Relaxed structures from a DFT study of perovskite SrTiO3 with 1 Al for Ti and 1 interstitial H in 4 formula units; lowest arrangement found, stress-free

They can include metastable forms, forms that only their symmetry keeps from distorting, and reference structures, such as a clean host or a free molecule. Many lattices were held, and may come from another functional. Learned potentials proposed many of the starting structures, and made any amorphous part.

A crystal, started in the perovskite structure (AlSr4Ti3HO12), loosely relaxed in PBEsol with the lattice free:
{"group": "Pm", "cell": {"a": 5.471, "b": 7.798, "c": 5.504, "beta": 90.93}, "sites": [["Al", "1a", 0.0077, 0, 0.4763], ["H", "1a", 0.6322, 0, 0.6536], ["O", "1a", 0.2025, 0, 0.1992], ["O", "1a", 0.2947, 0, 0.6898], ["O", "1a", 0.7115, 0, 0.2659], ["O", "1a", 0.7875, 0, 0.749], ["O", "1b", 0.2276, 0.5, 0.7442], ["O", "1b", 0.2568, 0.5, 0.2411], ["O", "1b", 0.7247, 0.5, 0.7143], ["O", "1b", 0.7565, 0.5, 0.2123], ["O", "2c", 0.4928, 0.2489, 0.9825], ["O", "2c", 0.9973, 0.2492, 0.4774], ["Sr", "2c", 0.4797, 0.2635, 0.4803], ["Sr", "2c", 0.9819, 0.2553, 0.9835], ["Ti", "1a", 0.4722, 0, 0.0132], ["Ti", "1b", 0.4827, 0.5, 0.9833], ["Ti", "1b", 0.982, 0.5, 0.4829]]}

A crystal, started in the perovskite structure (1 Al, 1 H, 12 O, 4 Sr and 3 Ti atoms), loosely relaxed in PBEsol with the lattice free:
21
Lattice="3.8439 3.9049 0.0271 3.8448 -3.9058 0.0242 -0.0515 -0.0029 -7.801" pbc="T T T"
Sr 3.708 -3.783 -7.772
O 5.514 -1.927 -7.754
O 2 -1.923 -7.723
H 4.867 1.981 -7.454
O 3.889 1.978 -6.12
Ti 5.745 -1.929 -5.875
O 1.925 0.016 -5.794
O 5.771 0.036 -5.771
Al 1.936 -1.929 -5.726
O 3.808 -1.928 -5.633
Sr 3.836 -3.868 -3.967
Sr 3.837 -0.001 -3.966
O 2.126 1.984 -3.854
O 5.527 1.98 -3.869
O 3.802 -1.937 -2.06
Ti 1.936 1.958 -1.979
Ti 5.728 1.958 -2.047
O 1.919 0.028 -1.927
O 5.715 0.045 -1.899
O 3.838 2.016 -1.639
Sr 3.764 -0.07 0.024

A crystal, started in the perovskite structure (AlSr4Ti3HO12), loosely relaxed in PBEsol with the lattice free:
{"group": "Cm", "cell": {"a": 7.802, "b": 7.801, "c": 7.704, "beta": 90.99}, "sites": [["Al", "2a", 0.0108, 0.5, 0.7428], ["H", "2a", 0.29, 0, 0.8594], ["O", "2a", 0.0231, 0.5, 0.5001], ["O", "2a", 0.028, 0, 0.9999], ["O", "2a", 0.2464, 0.5, 0.7752], ["O", "2a", 0.2466, 0, 0.277], ["O", "2a", 0.2475, 0.5, 0.2254], ["O", "2a", 0.2585, 0, 0.7324], ["O", "2a", 0.4623, 0, 0.9923], ["O", "2a", 0.4793, 0.5, 0.5011], ["O", "4b", 0.0028, 0.2496, 0.7471], ["O", "4b", 0.4967, 0.2503, 0.2486], ["Sr", "4b", 0.2336, 0.26, 0.0083], ["Sr", "4b", 0.2434, 0.2496, 0.5059], ["Ti", "2a", 0.4824, 0.5, 0.7548], ["Ti", "2a", 0.4852, 0, 0.2539], ["Ti", "2a", 0.4903, 0.5, 0.2536]]}

A crystal, started in the perovskite structure (1 Al, 1 H, 12 O, 4 Sr and 3 Ti atoms), loosely relaxed in PBEsol with the lattice free:
21
Lattice="3.8724 3.7926 0.0018 3.8682 -3.7884 0.0004 -0.0023 -0.0014 -7.9463" pbc="T T T"
Sr 0.048 -0.01 -7.834
Sr 3.919 -0.009 -7.69
O 3.931 -1.942 -5.989
O 2.023 0.014 -5.99
O 5.811 -0.032 -5.991
Al 1.981 1.885 -5.982
O 3.903 1.925 -5.987
Ti 1.983 -1.905 -5.93
Sr 3.916 -0.011 -4.262
Sr 0.047 -0.01 -4.114
O 1.994 -1.907 -3.991
O 1.971 1.887 -3.97
Ti 2.055 -1.808 -1.963
Ti 5.791 -1.804 -2.008
O 3.912 -1.336 -2.014
O 1.519 -0.037 -2.017
O 6.318 -0.014 -2.014
H 3.928 0.327 -2.008
O 3.929 1.336 -2.015
O 1.998 -1.902 -0.066
O 1.973 1.886 -0.063

A crystal, started in the perovskite structure (1 Al, 1 H, 12 O, 4 Sr and 3 Ti atoms), relaxed in PBEsol with the lattice free:
21
Lattice="3.8449 3.9023 0.0341 3.8415 -3.8988 0.0244 -0.0586 -0.0097 -7.8236" pbc="T T T"
O 5.494 -1.953 -7.778
H 4.869 1.879 -7.501
O 3.845 1.845 -6.2
O 1.81 -0.046 -5.867
O 5.813 -0.015 -5.783
Ti 1.947 1.959 -5.818
O 3.79 -1.905 -5.67
Ti 1.932 -1.939 -5.639
O 2.094 1.901 -3.94
Sr 3.827 -3.876 -3.757
Sr 3.83 -0.033 -3.752
O 5.524 1.95 -3.818
O 3.77 -1.968 -2.07
O 5.717 -0.008 -1.952
O 1.88 -0.029 -1.937
Ti 1.913 1.937 -1.877
Al 5.716 1.933 -1.943
O 3.828 1.934 -1.733
O 2.022 -1.995 -0.056
Sr 3.733 -0.128 -0.045
Sr 7.613 0.076 0.011

A crystal, started in the perovskite structure (1 Al, 1 H, 12 O, 4 Sr and 3 Ti atoms), relaxed in r2SCAN+rVV10 with the lattice free:
21
Lattice="3.8511 3.9025 0.0253 3.8498 -3.9011 0.0209 -0.0462 -0.0044 -7.8252" pbc="T T T"
O 5.547 -1.963 -7.785
H 4.89 1.91 -7.559
O 3.854 1.886 -6.153
O 1.853 -0.04 -5.857
O 5.787 -0.009 -5.81
Ti 1.948 1.945 -5.825
O 3.8 -1.935 -5.704
Ti 1.934 -1.956 -5.644
O 2.074 1.92 -3.937
Sr 3.839 -3.888 -3.766
Sr 3.84 -0.037 -3.765
O 5.571 1.941 -3.826
O 3.78 -1.97 -2.047
Al 5.736 1.934 -1.959
O 1.891 -0.032 -1.948
O 5.736 -0.004 -1.943
Ti 1.923 1.936 -1.887
O 3.847 1.936 -1.759
O 2.013 -1.979 -0.061
Sr 3.772 -3.821 -0.027
Sr 3.758 -0.123 -0.035

A crystal, started in the perovskite structure (1 Al, 1 H, 12 O, 4 Sr and 3 Ti atoms), relaxed in LDA with the lattice free:
21
Lattice="3.8089 3.8633 0.0342 3.8086 -3.863 0.0248 -0.0593 -0.0094 -7.7382" pbc="T T T"
O 5.442 -1.921 -7.685
H 4.809 1.855 -7.402
O 3.814 1.814 -6.14
O 1.768 -0.032 -5.812
Ti 1.922 1.913 -5.773
O 5.792 -0.005 -5.699
Ti 1.916 -1.944 -5.582
O 3.761 -1.844 -5.602
O 2.078 1.877 -3.887
O 5.468 1.941 -3.772
Sr 3.793 -3.847 -3.726
Sr 3.797 -0.037 -3.718
O 3.737 -1.954 -2.047
O 1.866 -0.031 -1.904
O 5.663 -0.006 -1.934
Ti 1.895 1.917 -1.877
Al 5.664 1.911 -1.915
O 3.794 1.918 -1.703
Sr 3.7 -0.134 -0.052
O 2.004 -1.982 -0.045
Sr 7.544 0.067 0.003
